Relaxed structures from a DFT study of a Si dangling bond (backed by three Si, a model of the Pb1 centre) near the interface of SiO2 on Si(001) (model 2)

They can include metastable forms and reference structures, such as a clean host or a free molecule. Learned potentials proposed many of the starting structures, and made any amorphous part.

A periodic cell (H11O168Si334, net moment 1 μB), relaxed in HSE06:
513
Lattice="12.1738 12.1738 0 -12.1738 12.1738 0 0.0833 -0.0539 29.9199" pbc="T T T"
H -0.074 8.16 0.073
Si -3.125 6.938 0.231
Si -3.161 19.082 0.237
Si -5.142 10.74 0.555
Si 7.025 10.744 0.558
Si 4.106 5.249 0.686
O -4.338 7.917 0.696
O 7.812 7.914 0.673
Si 4.099 17.421 0.686
Si -11.235 12.585 0.834
Si 0.933 12.572 0.845
O -3.641 17.71 0.945
O -3.571 5.563 0.952
Si -2.119 3.005 1.114
O 3.894 6.798 1.089
Si -1.029 7.745 1.113
Si -2.125 15.175 1.118
O 3.885 18.97 1.087
Si -1.068 19.853 1.115
Si 0.012 4.095 1.239
O -10.128 11.429 1.167
O 2.044 11.419 1.171
H -8.643 13.393 1.171
H 3.523 13.393 1.171
Si -7.257 13.924 1.246
Si 4.909 13.924 1.246
Si -1.263 11.634 1.287
Si 10.917 11.647 1.268
Si 0.01 16.256 1.258
O 2.989 9.095 1.91
O 2.994 21.273 1.899
Si -4.863 8.839 1.963
Si 7.315 8.835 1.952
Si -6.016 12.219 2.229
Si 6.151 12.22 2.231
Si 1.131 2.336 2.31
Si -3.439 4.585 2.258
Si 1.131 14.497 2.32
Si -3.455 16.749 2.257
Si 3.548 7.649 2.436
Si -7.432 15.927 2.382
Si 4.737 15.927 2.383
Si 3.543 19.826 2.431
Si -1.141 21.804 2.417
Si -0.127 6.065 2.484
Si -1.182 9.644 2.487
Si -9.653 10.562 2.467
Si 2.515 10.557 2.475
Si -2.251 13.315 2.506
Si 9.926 13.316 2.501
Si -0.131 18.226 2.493
Si -6.587 8.001 3.525
Si 5.594 8.003 3.525
Si 6.736 16.439 3.55
Si -3.145 9.184 3.638
Si 9.064 9.17 3.593
Si -7.813 11.492 3.624
Si 4.357 11.491 3.628
Si 7.934 12.826 3.648
Si -5.44 16.432 3.56
Si 2.959 3 3.687
Si 1.795 6.671 3.714
Si -4.241 12.827 3.655
Si 2.958 15.172 3.691
Si 1.792 18.847 3.712
Si -1.901 5.455 3.841
Si 0.636 10.213 3.843
Si -1.914 17.622 3.84
Si 0.64 22.382 3.824
Si -0.524 1.81 3.886
Si -0.527 13.979 3.894
Si -6.044 6.12 4.905
Si 6.133 6.122 4.906
Si -7.234 9.713 5.029
Si 4.942 9.711 5.03
Si -3.682 10.988 5.033
Si 8.506 10.974 5.006
Si -8.494 13.333 4.979
Si 3.68 13.332 4.984
Si -4.868 14.64 5.008
Si 7.31 14.643 4.999
Si -2.53 19.524 5.045
Si 2.393 4.832 5.056
Si -2.537 7.347 5.057
Si 0.048 12.097 5.14
Si 2.388 17.006 5.055
Si 0.047 24.267 5.124
Si -1.2 3.65 5.169
Si 1.224 8.421 5.18
Si -1.207 15.819 5.172
Si 1.222 20.597 5.174
Si 4.293 5.474 6.311
Si 4.29 17.646 6.31
Si -4.32 6.697 6.412
Si -0.673 7.88 6.44
Si -9.07 9.089 6.407
Si 3.106 9.088 6.41
Si -5.47 10.355 6.416
Si 6.716 10.351 6.403
Si -1.837 11.531 6.413
Si 10.337 11.529 6.4
Si -10.28 12.726 6.413
Si 1.896 12.731 6.422
Si -6.689 13.995 6.359
Si 5.49 13.997 6.355
Si -3.064 15.197 6.438
Si 9.113 15.201 6.431
Si -4.313 18.876 6.406
Si -0.672 20.055 6.436
Si 0.62 4.265 6.492
Si 0.615 16.439 6.49
Si 3.682 7.265 7.747
Si -6.079 12.18 7.745
Si 6.104 12.178 7.735
Si -7.291 15.828 7.717
Si 4.883 15.827 7.716
Si 3.681 19.439 7.745
Si 1.253 2.388 7.767
Si -3.672 4.866 7.767
Si -0.03 6.083 7.821
Si -4.895 8.524 7.773
Si 7.281 8.525 7.769
Si -1.234 9.721 7.786
Si -9.69 10.915 7.774
Si 2.485 10.914 7.776
Si -2.434 13.358 7.768
Si 9.742 13.358 7.757
Si 1.252 14.567 7.771
Si -3.671 17.044 7.765
Si -0.03 18.258 7.819
Si -1.235 21.896 7.78
Si -0.587 1.769 9.111
Si 3.069 3.03 9.112
Si 1.835 6.71 9.12
Si -6.71 7.911 9.132
Si 5.466 7.911 9.13
Si -3.065 9.113 9.125
Si 9.11 9.114 9.122
Si 0.624 10.327 9.114
Si -7.883 11.566 9.12
Si 4.298 11.566 9.115
Si -4.252 12.751 9.113
Si 7.926 12.751 9.107
Si -0.586 13.945 9.116
Si 3.07 15.206 9.113
Si -5.484 16.419 9.122
Si 6.688 16.417 9.123
Si 1.835 18.884 9.118
Si 0.622 22.501 9.111
Si -1.854 5.455 9.154
Si -1.853 17.63 9.153
Si 2.444 4.867 10.449
Si 2.445 17.043 10.45
Si -1.227 3.59 10.454
Si -6.073 6.094 10.471
Si 6.102 6.094 10.47
Si -2.446 7.311 10.487
Si 1.229 8.53 10.502
Si -7.303 9.752 10.486
Si 4.873 9.752 10.483
Si -3.645 10.939 10.488
Si 8.53 10.94 10.484
Si 0.023 12.128 10.505
Si -8.504 13.372 10.488
Si 3.672 13.371 10.485
Si -4.883 14.559 10.459
Si 7.291 14.556 10.457
Si -1.227 15.767 10.457
Si -2.446 19.486 10.485
Si 1.228 20.704 10.501
Si 0.023 24.301 10.503
Si 0.603 4.244 11.775
Si 4.276 5.477 11.807
Si -4.262 6.725 11.845
Si -0.627 7.934 11.846
Si -5.477 10.365 11.834
Si 6.698 10.365 11.832
Si -3.053 15.127 11.803
Si 9.12 15.126 11.801
Si 0.604 16.419 11.776
Si 4.276 17.651 11.808
Si -4.261 18.899 11.845
Si -0.627 20.108 11.845
Si -9.129 9.184 11.858
Si 3.047 9.185 11.857
Si -1.807 11.497 11.863
Si 10.366 11.496 11.861
Si -10.314 12.734 11.865
Si 1.863 12.734 11.864
Si -6.686 13.959 11.859
Si 5.489 13.958 11.857
Si 1.248 2.437 13.124
Si -3.67 4.815 13.075
Si -0.05 6.063 13.114
Si 3.691 7.332 13.125
Si 1.251 14.611 13.123
Si -3.669 16.99 13.076
Si -0.049 18.238 13.115
Si 3.691 19.506 13.127
Si -4.821 8.598 13.206
Si 7.353 8.599 13.204
Si -2.46 13.303 13.198
Si 9.713 13.302 13.196
Si -7.266 15.826 13.161
Si 4.908 15.826 13.16
Si -1.189 9.718 13.313
Si -9.741 10.941 13.337
Si 2.433 10.941 13.337
Si -6.138 12.122 13.255
Si 6.035 12.121 13.253
Si -1.19 21.891 13.312
Si -0.575 1.789 14.431
Si -1.9 5.415 14.445
Si 1.802 6.736 14.357
Si -0.573 13.964 14.431
Si -1.899 17.589 14.446
Si 1.802 18.91 14.358
Si 3.084 3.033 14.477
Si -6.654 7.958 14.494
Si 5.52 7.958 14.492
Si 3.084 15.208 14.477
Si -5.427 16.432 14.511
Si 6.747 16.431 14.511
Si -4.299 12.686 14.584
Si 7.875 12.684 14.582
Si -3.038 9.164 14.687
Si 9.136 9.163 14.686
Si -7.906 11.496 14.737
Si 4.268 11.496 14.738
Si 0.604 10.344 14.754
Si 0.603 22.517 14.753
Si 2.547 4.979 15.66
Si 2.547 17.154 15.662
Si -1.203 3.59 15.76
Si -5.813 6.199 15.786
Si -2.77 7.106 15.84
Si -4.77 14.609 15.837
Si 7.402 14.606 15.834
Si -1.2 15.765 15.76
Si -5.814 18.374 15.786
Si -2.77 19.28 15.84
Si -8.509 13.456 15.94
Si 3.664 13.457 15.941
Si -0.021 0.144 15.997
Si 1.16 8.341 15.952
Si -0.019 12.319 15.998
Si 1.16 20.516 15.953
Si -7.312 9.564 16.1
Si 4.861 9.563 16.099
Si -3.683 10.981 16.142
Si 8.489 10.979 16.14
O -4.301 6.65 16.404
O -4.302 18.825 16.404
Si 0.614 4.481 16.917
Si 0.615 16.656 16.92
Si 4.229 6.032 16.989
Si 4.231 18.206 16.99
Si -0.69 7.28 17.1
Si -0.69 19.455 17.099
Si -2.066 12.446 17.223
Si 10.106 12.443 17.224
Si -6.611 14.16 17.174
Si 5.562 14.159 17.174
Si -2.82 14.769 17.17
Si 9.35 14.767 17.168
Si 3.21 8.211 17.264
Si -10.382 13.097 17.324
Si 1.792 13.1 17.327
Si 3.212 20.387 17.265
Si -5.429 9.967 17.53
Si 6.744 9.963 17.528
O -0.055 5.845 17.558
O -0.055 18.021 17.559
O -6.857 15.516 18.036
O 5.321 15.515 18.036
H -10.013 11.974 18.221
H 2.162 11.976 18.223
O -6.168 13.028 18.241
O 6.001 13.024 18.24
Si 1.464 3.014 18.486
O -0.846 8.059 18.506
Si 1.467 15.192 18.492
O -0.846 20.237 18.504
O -3.053 3.352 18.63
O -3.038 15.527 18.633
Si 4.274 4.408 18.661
Si 4.28 16.583 18.662
O 2.993 8.492 18.872
O 2.996 20.67 18.873
O 2.899 3.614 18.995
Si -6.153 11.617 19.009
Si 6.017 11.613 19.007
O 2.904 15.79 18.996
O -2.225 10.165 19.143
O 9.938 10.162 19.147
Si -4.891 8.411 19.343
Si 7.282 8.405 19.34
O -3.339 7.87 19.416
Si -1.665 11.661 19.383
Si 10.502 11.657 19.383
O -3.34 20.036 19.412
O -5.914 7.142 19.491
O 6.259 7.136 19.491
Si -1.919 8.643 19.533
Si -1.923 20.813 19.533
O -7.634 11.378 19.628
O 4.537 11.37 19.625
O 0.494 2.96 19.782
O -0.1 11.713 19.845
O 0.503 15.143 19.792
O -0.106 23.876 19.846
O 4.881 4.943 20.059
O 4.889 17.118 20.059
O -5.1 11.707 20.239
O 7.069 11.703 20.239
Si -3.254 15.383 20.236
Si 8.908 15.378 20.232
Si 2.937 8.311 20.481
O -4.256 14.154 20.515
O 7.904 14.152 20.514
Si 2.941 20.489 20.482
Si 5.385 6.362 20.633
H -5.111 9.23 20.555
H 7.064 9.225 20.552
O -2.517 12.236 20.634
O 9.65 12.237 20.633
Si 5.388 18.539 20.633
O -9.841 12.193 20.799
O 2.337 12.198 20.804
O -1.845 2.891 20.926
O 1.445 7.889 20.935
O -1.835 15.08 20.938
O 1.446 20.076 20.937
O -3.921 4.492 20.971
O 4.075 7.26 20.98
O -1.188 8.655 20.961
Si -8.517 11.263 20.969
Si 3.655 11.259 20.969
Si -4.04 12.636 21.016
Si 8.126 12.634 21.016
O -3.919 16.668 20.97
O 4.074 19.432 20.98
O -1.193 20.822 20.961
Si -0.265 2.771 21.183
O -8.93 9.727 21.184
O 3.232 9.725 21.183
Si -11.418 12.116 21.166
Si 0.759 12.121 21.168
Si -0.253 14.954 21.195
Si 0.029 7.907 21.718
Si 0.029 20.083 21.719
O 0.188 1.331 21.752
O -0.465 6.378 21.821
O 0.194 13.51 21.758
O -0.449 18.55 21.823
O -5.856 5.992 21.913
O -5.861 18.158 21.913
O -7.632 11.696 22.239
O 4.547 11.683 22.237
O 0.119 3.862 22.29
O 0.63 11 22.293
O 0.139 16.041 22.305
Si -4.831 16.954 22.292
Si 7.345 16.961 22.294
O 0.631 23.173 22.296
H -4.222 12.496 22.462
H 7.944 12.492 22.461
O -5.588 15.585 22.739
O 6.584 15.597 22.746
Si -0.174 5.288 22.96
Si -0.168 17.468 22.973
O 0.127 8.643 23.166
O 0.118 20.819 23.167
O -3.926 5.22 23.574
Si 0.049 10.215 23.558
O -3.936 17.386 23.576
Si 0.046 22.39 23.561
O 1.135 5.786 23.739
O -7.193 13.733 23.738
O 4.983 13.731 23.723
O -1.463 10.738 23.806
O 10.71 10.749 23.811
Si -7.569 12.172 23.774
Si 4.609 12.169 23.769
O 1.12 17.983 23.776
O -1.37 5.294 24.027
O -1.38 17.47 24.019
Si -6.065 14.817 24.083
Si 6.097 14.824 24.084
O -9.015 11.918 24.448
O 3.162 11.921 24.444
Si -2.762 4.792 24.621
O -6.451 11.387 24.619
O 5.727 11.391 24.62
Si -2.767 16.964 24.62
O -2.637 3.181 24.75
O -3.964 10.62 24.794
O 8.212 10.615 24.801
O -4.849 14.046 24.84
O 7.313 14.061 24.849
O -2.633 15.354 24.751
O 0.975 10.502 24.859
O 0.974 22.67 24.861
O 3.218 5.227 25.026
O 5.592 6.352 24.967
O -5.855 8.87 24.973
O 6.316 8.872 24.973
Si -2.449 11.094 25.037
Si 9.724 11.097 25.044
O 5.42 15.915 25.05
O 5.592 18.523 24.965
O -6.715 15.917 25.058
O 3.2 17.436 25.072
Si 1.637 5.41 25.21
O -2.527 12.71 25.223
O 9.634 12.713 25.232
Si 1.615 17.592 25.246
Si -5.447 10.382 25.361
Si 6.726 10.382 25.363
Si 4.727 5.094 25.497
Si -9.792 10.984 25.502
Si 2.381 10.994 25.501
Si -3.347 14.09 25.452
Si 8.818 14.096 25.455
Si 4.717 17.276 25.507
O 0.963 3.989 25.64
O 0.956 16.153 25.636
Si -6.144 7.593 25.897
Si 6.028 7.595 25.898
O -8.876 9.716 25.908
O 3.295 9.727 25.914
O -2.998 5.467 26.077
O -3.002 17.639 26.075
O 1.267 6.628 26.214
O -1.859 10.199 26.244
O -1.85 22.372 26.245
O 1.223 18.779 26.282
O -9.277 14.626 26.562
O 2.876 14.643 26.635
Si 1.37 2.918 26.791
O -4.823 7.233 26.751
O 7.349 7.234 26.752
Si 1.345 15.112 26.82
O 0.438 1.571 26.854
O -7.343 7.901 26.933
O 4.829 7.905 26.934
O -10.052 11.761 26.889
O 2.12 11.786 26.88
O 0.421 13.76 26.885
O -5.514 10.541 26.989
O 6.655 10.54 26.991
O -3.4 14.384 27.036
O 8.764 14.399 27.038
O 4.719 5.138 27.113
O 4.739 17.32 27.121
H -8.562 14.805 27.178
H 3.593 14.854 27.237
Si -3.914 6.017 27.293
Si -8.454 8.997 27.303
Si 3.718 9 27.304
Si -3.924 18.184 27.288
O -0.16 8.513 27.515
Si 1.081 7.437 27.605
Si -1.048 9.885 27.591
O -0.168 20.701 27.579
Si -1.059 22.071 27.608
Si -11.281 12.416 27.695
Si 0.89 12.419 27.701
Si 1.069 19.624 27.656
O -4.892 16.964 27.757
O 7.298 16.973 27.78
O 2.415 8.299 27.948
O -0.17 11.217 27.881
O -0.183 23.404 27.892
O 2.417 20.478 27.953
O -6.771 15.074 28.098
O 5.41 15.082 28.102
O 1.161 3.7 28.171
O 1.101 15.943 28.167
Si -6.424 16.664 28.154
Si 5.764 16.67 28.165
O -7.752 10.038 28.337
O 4.418 10.041 28.341
O -6.684 12.453 28.293
O 5.493 12.457 28.293
Si -6.343 10.858 28.372
Si 5.828 10.86 28.374
O -3.045 6.582 28.542
O -2.893 12.329 28.535
O 9.267 12.34 28.531
O -3.061 18.731 28.548
Si -3.307 13.892 28.555
Si 8.86 13.904 28.556
O 0.907 6.283 28.746
O -2.171 9.793 28.778
O 0.894 18.516 28.843
O -2.197 21.982 28.778
Si -6.326 13.836 29.058
Si 5.846 13.84 29.061
O -10.89 12.917 29.187
O 1.273 12.909 29.198
Si 1.299 4.798 29.322
O -4.734 13.988 29.298
O 7.437 14 29.307
O -2.321 2.657 29.427
O -2.32 14.822 29.43
Si 1.283 16.999 29.353
Si -2.781 11.091 29.61
Si 9.379 11.108 29.611
O -6.705 17.287 29.608
O 5.47 17.287 29.618
O 2.858 4.744 29.804
O 2.853 16.915 29.797
